Relaxed crystal structures

Tl2Ba3O6 (I4/mmm), relaxed in r2SCAN+rVV10:
{"group": "I4/mmm", "cell": {"a": 4.326, "c": 21.374}, "sites": [["Tl", "4e", 0, 0, 0.3994], ["Ba", "2a", 0, 0, 0], ["Ba", "4e", 0, 0, 0.1818], ["O", "4e", 0, 0, 0.2983], ["O", "8g", 0, 0.5, 0.0826]]}

Ba3Y2O6 (I4/mmm), relaxed in r2SCAN+rVV10:
{"group": "I4/mmm", "cell": {"a": 4.358, "c": 21.371}, "sites": [["Ba", "2a", 0, 0, 0], ["Ba", "4e", 0, 0, 0.1826], ["Y", "4e", 0, 0, 0.399], ["O", "4e", 0, 0, 0.3], ["O", "8g", 0, 0.5, 0.0823]]}

Ba3Al2O6 (I4/mmm), relaxed in r2SCAN+rVV10:
{"group": "I4/mmm", "cell": {"a": 3.854, "c": 21.662}, "sites": [["Ba", "2a", 0, 0, 0], ["Ba", "4e", 0, 0, 0.1832], ["Al", "4e", 0, 0, 0.3948], ["O", "4e", 0, 0, 0.312], ["O", "8g", 0, 0.5, 0.0882]]}

Ba3Y2O6 (Cmce), relaxed in r2SCAN+rVV10:
{"group": "Cmce", "cell": {"a": 6.167, "b": 21.292, "c": 6.195}, "sites": [["Ba", "4a", 0, 0, 0], ["Ba", "8f", 0, 0.1831, 0.0087], ["Y", "8f", 0, 0.1014, 0.4959], ["O", "8e", 0.25, 0.0762, 0.25], ["O", "8e", 0.25, 0.4101, 0.25], ["O", "8f", 0, 0.1998, 0.4465]]}
